Relaxed structures from a DFT study of the etch step *Ga + *NH2 + HF(g) → *Ga-F + NH3(g) (HF turning NH2 into NH3; once the site has reacted with 2 HF) on bare GaN(10-10)

They can include metastable forms, forms that only their symmetry keeps from distorting, and reference structures, such as a clean host or a free molecule. Many lattices were held, and may come from another functional. Learned potentials proposed many of the starting structures, and made any amorphous part.

A slab (2 F, 48 Ga, 2 H and 48 N atoms), relaxed in r2SCAN+rVV10 with the first 48 atoms held:
100
Lattice="10.8451 0 0 -4.9375 9.0948 0 0 0 25" pbc="T T F"
N 8.517 0.959 6
N 0.464 2.475 6
N 3.256 3.991 6
N 6.048 5.507 6
N -2.005 7.022 6
N 0.787 8.538 6
Ga 1.319 0.9 6.248
Ga 4.111 2.416 6.248
Ga 6.903 3.932 6.249
Ga -1.15 5.448 6.248
Ga 1.642 6.963 6.248
Ga 4.434 8.479 6.248
Ga 6.825 0.746 6.797
Ga -1.228 2.262 6.797
Ga 1.564 3.777 6.797
Ga 4.356 5.293 6.797
Ga -3.697 6.809 6.797
Ga -0.904 8.325 6.797
N 3.105 0.939 6.881
N 5.897 2.455 6.882
N -2.155 3.97 6.882
N 0.637 5.486 6.881
N 3.429 7.002 6.881
N -4.624 8.518 6.881
N 7.118 0.207 8.729
N -0.935 1.723 8.729
N 1.857 3.238 8.729
N 4.649 4.754 8.729
N -3.404 6.27 8.729
N -0.612 7.786 8.729
Ga -0.011 0.02 8.779
Ga 2.781 1.536 8.779
Ga 5.574 3.052 8.779
Ga -2.48 4.567 8.779
Ga 0.313 6.083 8.779
Ga 3.105 7.599 8.779
N 1.699 0.199 9.649
Ga 8.215 1.515 9.622
N 4.491 1.715 9.649
Ga 0.163 3.03 9.622
N 7.283 3.232 9.65
Ga 2.955 4.546 9.622
N -0.77 4.747 9.649
Ga 5.747 6.062 9.622
N 2.023 6.262 9.649
Ga -2.306 7.577 9.622
N 4.815 7.778 9.649
Ga 0.486 9.093 9.622
Ga 1.395 0.76 11.504
N 8.519 0.949 11.483
Ga 4.185 2.266 11.518
N 0.467 2.467 11.468
Ga 6.951 3.792 11.488
N 3.262 3.984 11.483
Ga -1.079 5.317 11.487
N 6.055 5.529 11.492
Ga 1.731 6.846 11.488
N -2.009 7.028 11.485
Ga 4.521 8.333 11.517
N 0.764 8.543 11.493
N 8.673 3.974 12.327
N 0.642 5.5 12.328
Ga 6.806 0.775 12.362
N 3.065 0.964 12.449
Ga -1.23 2.284 12.359
N 5.878 2.481 12.411
Ga 1.546 3.788 12.358
Ga 4.343 5.326 12.362
Ga -3.688 6.855 12.415
N 3.416 7.031 12.41
Ga -0.949 8.341 12.414
N -4.624 8.565 12.449
N -0.93 1.793 14.249
N 1.795 3.27 14.248
Ga 8.296 4.428 14.175
Ga 0.465 6.063 14.176
N 7.458 6.209 14.25
N -0.572 7.737 14.249
Ga 10.788 0.043 14.317
N 7.115 0.175 14.262
Ga 2.788 1.584 14.319
N 4.677 4.739 14.263
Ga 5.578 3.014 14.353
Ga 3.129 7.573 14.352
Ga 5.314 0.129 14.906
Ga 8.14 1.637 14.896
Ga 2.891 4.674 14.895
Ga 5.694 6.225 14.907
N -0.881 4.948 15.03
N 4.464 1.719 15.148
N 7.271 3.209 15.149
N 4.824 7.804 15.144
Ga 0.035 3.264 15.167
N 2.045 6.259 15.151
N 1.544 0.482 15.334
Ga -1.828 6.693 15.293
H -2.974 8.802 15.855
H 1.206 1.107 16.083
F 0.393 2.609 16.804
F -2.232 7.438 16.858

A slab (3 F, 48 Ga, 3 H and 48 N atoms), relaxed in r2SCAN+rVV10 with the first 48 atoms held:
102
Lattice="10.8451 0 0 -4.9375 9.0948 0 0 0 25" pbc="T T F"
N 8.517 0.959 6
N 0.464 2.475 6
N 3.256 3.991 6
N 6.048 5.507 6
N -2.005 7.022 6
N 0.787 8.538 6
Ga 1.319 0.9 6.248
Ga 4.111 2.416 6.248
Ga 6.903 3.932 6.249
Ga -1.15 5.448 6.248
Ga 1.642 6.963 6.248
Ga 4.434 8.479 6.248
Ga 6.825 0.746 6.797
Ga -1.228 2.262 6.797
Ga 1.564 3.777 6.797
Ga 4.356 5.293 6.797
Ga -3.697 6.809 6.797
Ga -0.904 8.325 6.797
N 3.105 0.939 6.881
N 5.897 2.455 6.882
N -2.155 3.97 6.882
N 0.637 5.486 6.881
N 3.429 7.002 6.881
N -4.624 8.518 6.881
N 7.118 0.207 8.729
N -0.935 1.723 8.729
N 1.857 3.238 8.729
N 4.649 4.754 8.729
N -3.404 6.27 8.729
N -0.612 7.786 8.729
Ga -0.011 0.02 8.779
Ga 2.781 1.536 8.779
Ga 5.574 3.052 8.779
Ga -2.48 4.567 8.779
Ga 0.313 6.083 8.779
Ga 3.105 7.599 8.779
N 1.699 0.199 9.649
Ga 8.215 1.515 9.622
N 4.491 1.715 9.649
Ga 0.163 3.03 9.622
N 7.283 3.232 9.65
Ga 2.955 4.546 9.622
N -0.77 4.747 9.649
Ga 5.747 6.062 9.622
N 2.023 6.262 9.649
Ga -2.306 7.577 9.622
N 4.815 7.778 9.649
Ga 0.486 9.093 9.622
Ga 1.382 0.761 11.49
N 8.523 0.949 11.491
Ga 4.204 2.291 11.489
N 0.465 2.469 11.47
Ga 6.948 3.795 11.498
N 3.264 3.991 11.488
Ga -1.094 5.318 11.488
N 6.055 5.53 11.498
Ga 1.735 6.845 11.487
N -2.025 7.027 11.483
Ga 4.521 8.327 11.522
N 0.767 8.544 11.485
Ga 1.537 3.808 12.341
N 8.669 3.976 12.341
N 0.633 5.504 12.323
Ga 6.802 0.774 12.367
N 3.069 0.956 12.413
Ga -1.232 2.291 12.368
N 5.869 2.478 12.424
Ga 4.361 5.329 12.41
N 3.416 7.026 12.403
Ga -0.942 8.317 12.4
Ga -3.693 6.835 12.469
N -4.603 8.571 12.456
Ga 2.923 1.747 14.146
Ga 8.272 4.443 14.199
Ga 0.449 6.058 14.175
N -0.584 7.729 14.221
Ga 10.745 0.006 14.294
N 7.103 0.154 14.256
N -0.901 1.781 14.263
N 1.791 3.261 14.254
N 4.669 4.737 14.274
N 7.44 6.224 14.283
Ga 3.142 7.553 14.346
Ga 5.579 3.035 14.388
Ga 5.312 0.09 14.9
Ga 8.153 1.595 14.891
Ga 2.908 4.688 14.937
N -0.885 4.939 15.032
N 7.287 3.159 15.124
N 2.028 6.254 15.141
N 4.806 7.802 15.132
N 4.441 1.684 15.174
Ga 0.021 3.27 15.176
Ga 5.715 6.158 15.211
Ga -1.847 6.697 15.306
N 1.206 0.256 15.927
H -2.793 8.996 16.147
H 1.09 1.187 16.37
H -4.334 8.734 16.487
F 0.458 2.689 16.827
F -1.872 7.592 16.848
F 6.071 5.603 16.863

A slab (3 F, 48 Ga, 3 H and 48 N atoms), relaxed in r2SCAN+rVV10 with the first 48 atoms held:
102
Lattice="10.8451 0 0 -4.9375 9.0948 0 0 0 25" pbc="T T F"
N 8.517 0.959 6
N 0.464 2.475 6
N 3.256 3.991 6
N 6.048 5.507 6
N -2.005 7.022 6
N 0.787 8.538 6
Ga 1.319 0.9 6.248
Ga 4.111 2.416 6.248
Ga 6.903 3.932 6.249
Ga -1.15 5.448 6.248
Ga 1.642 6.963 6.248
Ga 4.434 8.479 6.248
Ga 6.825 0.746 6.797
Ga -1.228 2.262 6.797
Ga 1.564 3.777 6.797
Ga 4.356 5.293 6.797
Ga -3.697 6.809 6.797
Ga -0.904 8.325 6.797
N 3.105 0.939 6.881
N 5.897 2.455 6.882
N -2.155 3.97 6.882
N 0.637 5.486 6.881
N 3.429 7.002 6.881
N -4.624 8.518 6.881
N 7.118 0.207 8.729
N -0.935 1.723 8.729
N 1.857 3.238 8.729
N 4.649 4.754 8.729
N -3.404 6.27 8.729
N -0.612 7.786 8.729
Ga -0.011 0.02 8.779
Ga 2.781 1.536 8.779
Ga 5.574 3.052 8.779
Ga -2.48 4.567 8.779
Ga 0.313 6.083 8.779
Ga 3.105 7.599 8.779
N 1.699 0.199 9.649
Ga 8.215 1.515 9.622
N 4.491 1.715 9.649
Ga 0.163 3.03 9.622
N 7.283 3.232 9.65
Ga 2.955 4.546 9.622
N -0.77 4.747 9.649
Ga 5.747 6.062 9.622
N 2.023 6.262 9.649
Ga -2.306 7.577 9.622
N 4.815 7.778 9.649
Ga 0.486 9.093 9.622
Ga 1.394 0.76 11.502
N 8.51 0.949 11.489
Ga 4.189 2.266 11.517
N 0.463 2.466 11.467
Ga 6.949 3.789 11.489
N 3.266 3.985 11.482
Ga -1.08 5.321 11.486
N 6.059 5.53 11.499
Ga 1.733 6.85 11.486
N -2.008 7.031 11.488
Ga 4.516 8.336 11.517
N 0.768 8.545 11.49
N 8.67 3.979 12.329
N 0.645 5.499 12.318
Ga 6.796 0.766 12.391
N 3.065 0.964 12.436
Ga -1.235 2.284 12.356
N 5.88 2.479 12.412
Ga 1.547 3.787 12.351
Ga 4.342 5.329 12.363
Ga -3.686 6.86 12.415
N 3.416 7.035 12.417
Ga -0.938 8.348 12.419
N -4.625 8.565 12.449
N -0.933 1.791 14.248
N 1.795 3.265 14.238
Ga 8.293 4.417 14.179
Ga 0.485 6.068 14.16
N -0.557 7.747 14.231
Ga 10.781 0.042 14.31
N 7.101 0.172 14.291
Ga 2.808 1.588 14.298
N 4.683 4.736 14.258
N 7.458 6.218 14.28
Ga 5.572 2.999 14.352
Ga 3.126 7.579 14.363
Ga 8.136 1.63 14.903
Ga 2.898 4.662 14.89
Ga 5.68 6.22 14.91
N -0.872 4.943 15.017
Ga 5.322 0.104 15.05
N 4.455 1.726 15.149
N 2.055 6.246 15.148
N 7.268 3.207 15.154
Ga 0.044 3.257 15.152
Ga -1.793 6.683 15.231
N 4.827 7.807 15.154
N 1.552 0.478 15.317
H -2.955 8.796 15.81
H 1.225 1.095 16.078
F 0.404 2.598 16.791
F -1.825 7.46 16.918
F 0.331 8.479 16.97
H -0.571 8.053 17.08

A slab (3 F, 48 Ga, 3 H and 48 N atoms), relaxed in r2SCAN+rVV10 with the first 48 atoms held:
102
Lattice="10.8451 0 0 -4.9375 9.0948 0 0 0 25" pbc="T T F"
N 8.517 0.959 6
N 0.464 2.475 6
N 3.256 3.991 6
N 6.048 5.507 6
N -2.005 7.022 6
N 0.787 8.538 6
Ga 1.319 0.9 6.248
Ga 4.111 2.416 6.248
Ga 6.903 3.932 6.249
Ga -1.15 5.448 6.248
Ga 1.642 6.963 6.248
Ga 4.434 8.479 6.248
Ga 6.825 0.746 6.797
Ga -1.228 2.262 6.797
Ga 1.564 3.777 6.797
Ga 4.356 5.293 6.797
Ga -3.697 6.809 6.797
Ga -0.904 8.325 6.797
N 3.105 0.939 6.881
N 5.897 2.455 6.882
N -2.155 3.97 6.882
N 0.637 5.486 6.881
N 3.429 7.002 6.881
N -4.624 8.518 6.881
N 7.118 0.207 8.729
N -0.935 1.723 8.729
N 1.857 3.238 8.729
N 4.649 4.754 8.729
N -3.404 6.27 8.729
N -0.612 7.786 8.729
Ga -0.011 0.02 8.779
Ga 2.781 1.536 8.779
Ga 5.574 3.052 8.779
Ga -2.48 4.567 8.779
Ga 0.313 6.083 8.779
Ga 3.105 7.599 8.779
N 1.699 0.199 9.649
Ga 8.215 1.515 9.622
N 4.491 1.715 9.649
Ga 0.163 3.03 9.622
N 7.283 3.232 9.65
Ga 2.955 4.546 9.622
N -0.77 4.747 9.649
Ga 5.747 6.062 9.622
N 2.023 6.262 9.649
Ga -2.306 7.577 9.622
N 4.815 7.778 9.649
Ga 0.486 9.093 9.622
Ga 1.395 0.76 11.501
N 8.518 0.947 11.481
Ga 4.185 2.271 11.517
N 0.471 2.47 11.466
Ga 6.947 3.793 11.487
N 3.267 3.99 11.489
Ga -1.08 5.319 11.486
N 6.052 5.526 11.49
Ga 1.735 6.845 11.489
N -2.012 7.029 11.487
Ga 4.52 8.33 11.514
N 0.762 8.542 11.499
N 8.673 3.972 12.319
N 0.64 5.504 12.331
Ga 6.805 0.777 12.361
N 3.067 0.964 12.447
Ga -1.228 2.284 12.351
N 5.877 2.482 12.416
Ga 1.549 3.793 12.357
Ga 4.355 5.328 12.391
Ga -3.699 6.849 12.418
N 3.417 7.029 12.41
Ga -0.953 8.341 12.414
N -4.623 8.565 12.435
N -0.923 1.79 14.237
N 1.799 3.272 14.249
Ga 8.285 4.417 14.162
Ga 0.478 6.058 14.181
N 7.444 6.205 14.231
Ga 10.774 0.026 14.295
N 7.118 0.169 14.256
Ga 2.793 1.589 14.308
N 4.689 4.748 14.29
N -0.576 7.742 14.279
Ga 5.578 3.019 14.362
Ga 3.149 7.57 14.35
Ga 5.329 0.139 14.907
Ga 8.151 1.625 14.891
Ga 2.901 4.675 14.902
N -0.879 4.939 15.022
Ga 5.714 6.204 15.048
N 7.279 3.194 15.147
N 4.825 7.814 15.146
N 4.462 1.717 15.154
Ga 0.039 3.253 15.155
N 2.051 6.261 15.155
Ga -1.837 6.666 15.233
N 1.544 0.475 15.315
H -2.98 8.786 15.812
H 1.204 1.089 16.073
F 0.395 2.586 16.792
F -2.466 7.119 16.92
F 6.348 5.862 16.971
H 7.195 6.386 17.083

A slab (3 F, 48 Ga and 47 N atoms), relaxed in r2SCAN+rVV10 with the first 48 atoms held:
98
Lattice="10.8451 0 0 -4.9375 9.0948 0 0 0 25" pbc="T T F"
N 8.517 0.959 6
N 0.464 2.475 6
N 3.256 3.991 6
N 6.048 5.507 6
N -2.005 7.022 6
N 0.787 8.538 6
Ga 1.319 0.9 6.248
Ga 4.111 2.416 6.248
Ga 6.903 3.932 6.249
Ga -1.15 5.448 6.248
Ga 1.642 6.964 6.248
Ga 4.434 8.479 6.248
Ga 6.825 0.746 6.797
Ga -1.228 2.262 6.797
Ga 1.564 3.777 6.797
Ga 4.356 5.293 6.797
Ga -3.697 6.809 6.797
Ga -0.904 8.325 6.797
N 3.105 0.939 6.881
N 5.898 2.455 6.882
N -2.156 3.97 6.882
N 0.637 5.486 6.881
N 3.429 7.002 6.882
N -4.624 8.518 6.882
N 7.118 0.207 8.729
N -0.935 1.723 8.729
N 1.857 3.238 8.729
N 4.649 4.754 8.729
N -3.404 6.27 8.729
N -0.612 7.786 8.729
Ga -0.011 0.02 8.779
Ga 2.781 1.536 8.779
Ga 5.574 3.052 8.779
Ga -2.48 4.567 8.779
Ga 0.313 6.083 8.779
Ga 3.105 7.599 8.779
N 1.699 0.199 9.649
Ga 8.215 1.515 9.622
N 4.491 1.715 9.649
Ga 0.162 3.03 9.622
N 7.283 3.232 9.65
Ga 2.955 4.546 9.622
N -0.77 4.747 9.649
Ga 5.746 6.062 9.622
N 2.023 6.262 9.649
Ga -2.306 7.578 9.622
N 4.815 7.778 9.649
Ga 0.486 9.093 9.622
Ga 1.393 0.763 11.496
N 8.517 0.952 11.488
Ga 4.19 2.275 11.506
N 0.466 2.469 11.47
Ga 6.953 3.792 11.494
N 3.259 3.987 11.488
Ga -1.08 5.315 11.492
N 6.052 5.526 11.495
Ga 1.728 6.843 11.494
N -2.011 7.028 11.485
Ga 4.51 8.331 11.506
N 0.765 8.543 11.495
N 8.672 3.976 12.337
N 0.638 5.503 12.337
Ga 6.803 0.774 12.371
N 3.071 0.967 12.423
Ga -1.23 2.291 12.364
N 5.875 2.481 12.415
Ga 1.538 3.795 12.364
Ga 4.342 5.326 12.373
Ga -3.688 6.849 12.418
N 3.416 7.033 12.415
Ga -0.948 8.338 12.417
N -4.63 8.561 12.422
Ga 8.311 4.441 14.198
Ga 0.438 6.056 14.199
Ga 10.725 0.031 14.251
N 7.113 0.175 14.275
Ga 2.828 1.633 14.254
N -0.914 1.784 14.258
N 1.793 3.255 14.258
N 4.673 4.737 14.277
N 7.456 6.211 14.253
N -0.579 7.737 14.252
Ga 5.579 3.012 14.359
Ga 3.126 7.57 14.358
Ga 5.309 0.117 14.919
F 1.655 0.277 14.946
Ga 8.148 1.635 14.91
Ga 2.886 4.669 14.915
Ga 5.702 6.219 14.922
N -0.882 4.944 15.047
N 7.273 3.203 15.144
N 2.043 6.255 15.145
N 4.836 7.808 15.149
N 4.45 1.709 15.153
Ga 0.042 3.253 15.219
Ga -1.872 6.769 15.328
F 0.398 2.612 16.83
F -2.184 7.347 16.954

A slab (3 F, 48 Ga and 47 N atoms), relaxed in r2SCAN+rVV10 with the first 48 atoms held:
98
Lattice="10.8451 0 0 -4.9375 9.0948 0 0 0 25" pbc="T T F"
N 8.52 0.96 6
N 0.46 2.48 6
N 3.26 3.99 6
N 6.05 5.51 6
N -2 7.02 6
N 0.79 8.54 6
Ga 1.32 0.9 6.25
Ga 4.11 2.42 6.25
Ga 6.9 3.93 6.25
Ga -1.15 5.45 6.25
Ga 1.64 6.96 6.25
Ga 4.43 8.48 6.25
Ga 6.83 0.75 6.8
Ga 9.615 2.26 6.8
Ga 1.56 3.78 6.8
Ga 4.36 5.29 6.8
Ga 7.145 6.81 6.8
Ga -0.9 8.32 6.8
N 3.11 0.94 6.88
N 5.9 2.45 6.88
N 8.685 3.97 6.88
N 0.64 5.49 6.88
N 3.43 7 6.88
N -4.62 8.52 6.88
N 7.12 0.21 8.73
N 9.905 1.72 8.73
N 1.86 3.24 8.73
N 4.65 4.75 8.73
N -3.4 6.27 8.73
N -0.61 7.79 8.73
Ga -0.01 0.02 8.78
Ga 2.78 1.54 8.78
Ga 5.57 3.05 8.78
Ga -2.48 4.57 8.78
Ga 0.31 6.08 8.78
Ga 3.1 7.6 8.78
N 1.7 0.2 9.65
Ga 8.22 1.51 9.62
N 4.49 1.72 9.65
Ga 0.16 3.03 9.62
N 7.28 3.23 9.65
Ga 2.95 4.55 9.62
N -0.77 4.75 9.65
Ga 5.75 6.06 9.62
N 2.02 6.26 9.65
Ga -2.31 7.58 9.62
N 4.81 7.78 9.65
Ga 0.49 9.09 9.62
Ga 1.39 0.768 11.488
N 8.519 0.955 11.489
Ga 4.201 2.291 11.496
N 0.464 2.479 11.481
Ga 6.966 3.791 11.514
N 3.262 3.998 11.485
Ga -1.084 5.314 11.508
N 6.054 5.515 11.486
Ga 1.727 6.831 11.509
N -2.02 7.024 11.481
Ga 4.5 8.324 11.497
N 0.78 8.54 11.483
Ga -1.253 2.31 12.345
Ga 1.548 3.827 12.34
Ga 6.8 0.779 12.366
N 3.083 0.958 12.392
N 5.873 2.479 12.421
N 8.667 4.003 12.4
Ga 4.364 5.33 12.403
N 0.622 5.518 12.388
Ga 7.14 6.819 12.425
N 3.418 7.029 12.407
Ga -0.931 8.331 12.371
N -4.621 8.544 12.381
Ga 2.915 1.619 14.198
N -0.888 1.69 14.247
N -0.609 7.771 14.235
Ga 5.749 9.01 14.186
N 7.13 0.158 14.254
N 1.859 3.203 14.263
Ga 8.338 4.539 14.335
N 4.668 4.741 14.252
Ga 0.358 6.06 14.304
N 7.423 6.277 14.288
Ga 5.586 3.046 14.383
Ga 3.147 7.548 14.354
Ga 5.351 0.117 14.914
F 1.722 0.168 14.908
Ga 8.151 1.621 14.892
Ga 0.063 3.204 14.89
Ga 2.908 4.689 14.915
N 7.304 3.188 15.108
N -0.79 4.784 15.098
N 2.025 6.255 15.136
N 4.479 1.697 15.168
Ga 5.691 6.131 15.246
Ga -2.195 7.361 15.202
N 4.824 7.792 15.168
F 5.927 5.423 16.852
F -2.043 7.681 16.911

A slab (3 F, 48 Ga and 47 N atoms), relaxed in r2SCAN+rVV10 with the first 48 atoms held:
98
Lattice="10.8451 0 0 -4.9375 9.0948 0 0 0 25" pbc="T T F"
N 8.517 0.959 6
N 0.464 2.475 6
N 3.256 3.991 6
N 6.048 5.507 6
N -2.005 7.022 6
N 0.787 8.538 6
Ga 1.319 0.9 6.248
Ga 4.111 2.416 6.248
Ga 6.903 3.932 6.249
Ga -1.15 5.448 6.248
Ga 1.642 6.963 6.248
Ga 4.434 8.479 6.248
Ga 6.825 0.746 6.797
Ga -1.228 2.262 6.797
Ga 1.564 3.777 6.797
Ga 4.356 5.293 6.797
Ga -3.697 6.809 6.797
Ga -0.904 8.325 6.797
N 3.105 0.939 6.881
N 5.897 2.455 6.882
N -2.155 3.97 6.882
N 0.637 5.486 6.881
N 3.429 7.002 6.881
N -4.624 8.518 6.881
N 7.118 0.207 8.729
N -0.935 1.723 8.729
N 1.857 3.238 8.729
N 4.649 4.754 8.729
N -3.404 6.27 8.729
N -0.612 7.786 8.729
Ga -0.011 0.02 8.779
Ga 2.781 1.536 8.779
Ga 5.574 3.052 8.779
Ga -2.48 4.567 8.779
Ga 0.313 6.083 8.779
Ga 3.105 7.599 8.779
N 1.699 0.199 9.649
Ga 8.215 1.515 9.622
N 4.491 1.715 9.649
Ga 0.163 3.03 9.622
N 7.283 3.232 9.65
Ga 2.955 4.546 9.622
N -0.77 4.747 9.649
Ga 5.747 6.062 9.622
N 2.023 6.262 9.649
Ga -2.306 7.577 9.622
N 4.815 7.778 9.649
Ga 0.486 9.093 9.622
Ga 1.389 0.77 11.49
N 8.52 0.952 11.491
Ga 4.206 2.292 11.494
N 0.468 2.472 11.469
Ga 6.95 3.796 11.5
N 3.262 3.991 11.486
Ga -1.088 5.325 11.49
N 6.053 5.528 11.493
Ga 1.731 6.843 11.495
N -2.025 7.032 11.486
Ga 4.497 8.323 11.496
N 0.768 8.546 11.489
N 8.671 3.986 12.341
N 0.633 5.505 12.334
Ga 6.801 0.776 12.379
N 3.067 0.958 12.43
Ga -1.234 2.307 12.355
N 5.874 2.48 12.424
Ga 1.538 3.809 12.352
Ga 4.36 5.327 12.411
N 3.415 7.03 12.413
Ga -0.94 8.319 12.411
N -4.613 8.557 12.419
Ga -3.693 6.82 12.469
N -0.902 1.773 14.245
Ga 2.95 1.771 14.168
Ga 8.303 4.456 14.212
Ga 0.442 6.046 14.2
N -0.573 7.726 14.23
Ga 5.615 9.067 14.163
N 7.114 0.155 14.271
N 1.799 3.265 14.258
N 4.672 4.747 14.263
N 7.443 6.222 14.281
Ga 5.594 3.056 14.392
Ga 3.133 7.547 14.365
Ga 5.314 0.091 14.918
Ga 8.15 1.607 14.914
Ga 2.921 4.685 14.955
N 7.303 3.176 15.124
N -0.872 4.932 15.062
N 4.473 1.698 15.169
Ga 0.045 3.243 15.234
Ga 5.741 6.145 15.241
N 2.033 6.25 15.157
N 4.828 7.794 15.166
Ga -1.875 6.758 15.326
F 0.462 2.506 16.785
F 5.938 5.433 16.847
F -2.087 7.702 16.793
